Relaxed crystal structures

Tb2ReC2 (Pnma), relaxed in r2SCAN:
{"group": "Pnma", "cell": {"a": 6.58, "b": 5.141, "c": 9.888}, "sites": [["Tb", "4c", 0.0319, 0.25, 0.2144], ["Tb", "4c", 0.1811, 0.25, 0.5552], ["Re", "4c", 0.2234, 0.25, 0.8636], ["C", "4c", 0.3195, 0.25, 0.0458], ["C", "4c", 0.4564, 0.25, 0.741]]}

TbVB4 (Pbam), relaxed in r2SCAN:
{"group": "Pbam", "cell": {"a": 6.012, "b": 11.636, "c": 3.452}, "sites": [["Tb", "4g", 0.1237, 0.1515, 0], ["V", "4g", 0.1263, 0.4175, 0], ["B", "4h", 0.2847, 0.3148, 0.5], ["B", "4h", 0.3631, 0.4674, 0.5], ["B", "4h", 0.3857, 0.0471, 0.5], ["B", "4h", 0.4765, 0.1915, 0.5]]}

TbVB4 (Cmmm), relaxed in r2SCAN:
{"group": "Cmmm", "cell": {"a": 7.381, "b": 9.478, "c": 3.453}, "sites": [["Tb", "4i", 0, 0.3031, 0], ["V", "4g", 0.165, 0, 0], ["B", "4h", 0.3746, 0, 0.5], ["B", "8q", 0.2236, 0.1563, 0.5], ["B", "4j", 0, 0.0921, 0.5]]}

TbAlB4 (Cmmm), relaxed in r2SCAN:
{"group": "Cmmm", "cell": {"a": 7.347, "b": 9.38, "c": 3.568}, "sites": [["Tb", "4i", 0, 0.3005, 0], ["Al", "4g", 0.1801, 0, 0], ["B", "4h", 0.3776, 0, 0.5], ["B", "8q", 0.2219, 0.1592, 0.5], ["B", "4j", 0, 0.0915, 0.5]]}

TbB2C (Pbam), relaxed in r2SCAN:
{"group": "Pbam", "cell": {"a": 6.848, "b": 6.729, "c": 3.766}, "sites": [["Tb", "4g", 0.193, 0.3128, 0], ["C", "4h", 0.1774, 0.0421, 0.5], ["B", "4h", 0.4674, 0.3482, 0.5], ["B", "4h", 0.4054, 0.0972, 0.5]]}

TbScB4 (P6/mmm), relaxed in r2SCAN:
{"group": "P6/mmm", "cell": {"a": 3.213, "c": 7.461}, "sites": [["Tb", "1a", 0, 0, 0], ["Sc", "1b", 0, 0, 0.5], ["B", "4h", "1/3", "2/3", 0.2668]]}

Tb2BeAl2B7 (Amm2), relaxed in r2SCAN:
{"group": "Amm2", "cell": {"a": 3.52, "b": 9.544, "c": 7.562}, "sites": [["Tb", "4d", 0, 0.3006, 0], ["Al", "2a", 0, 0, 0.1793], ["Al", "2a", 0, 0, 0.8226], ["B", "2b", 0.5, 0, 0.3641], ["Be", "2b", 0.5, 0, 0.6186], ["B", "4e", 0.5, 0.1565, 0.2214], ["B", "4e", 0.5, 0.1664, 0.7835], ["B", "4e", 0.5, 0.0928, 0.9983]]}

TbAlB4 (Pbam), relaxed in r2SCAN:
{"group": "Pbam", "cell": {"a": 5.958, "b": 11.543, "c": 3.576}, "sites": [["Tb", "4g", 0.1284, 0.1501, 0], ["Al", "4g", 0.137, 0.4103, 0], ["B", "4h", 0.2887, 0.3128, 0.5], ["B", "4h", 0.3658, 0.4691, 0.5], ["B", "4h", 0.387, 0.0465, 0.5], ["B", "4h", 0.4728, 0.192, 0.5]]}

TbAlB4 (P6/mmm), relaxed in r2SCAN:
{"group": "P6/mmm", "cell": {"a": 3.115, "c": 7.24}, "sites": [["Tb", "1a", 0, 0, 0], ["Al", "1b", 0, 0, 0.5], ["B", "4h", "1/3", "2/3", 0.2819]]}
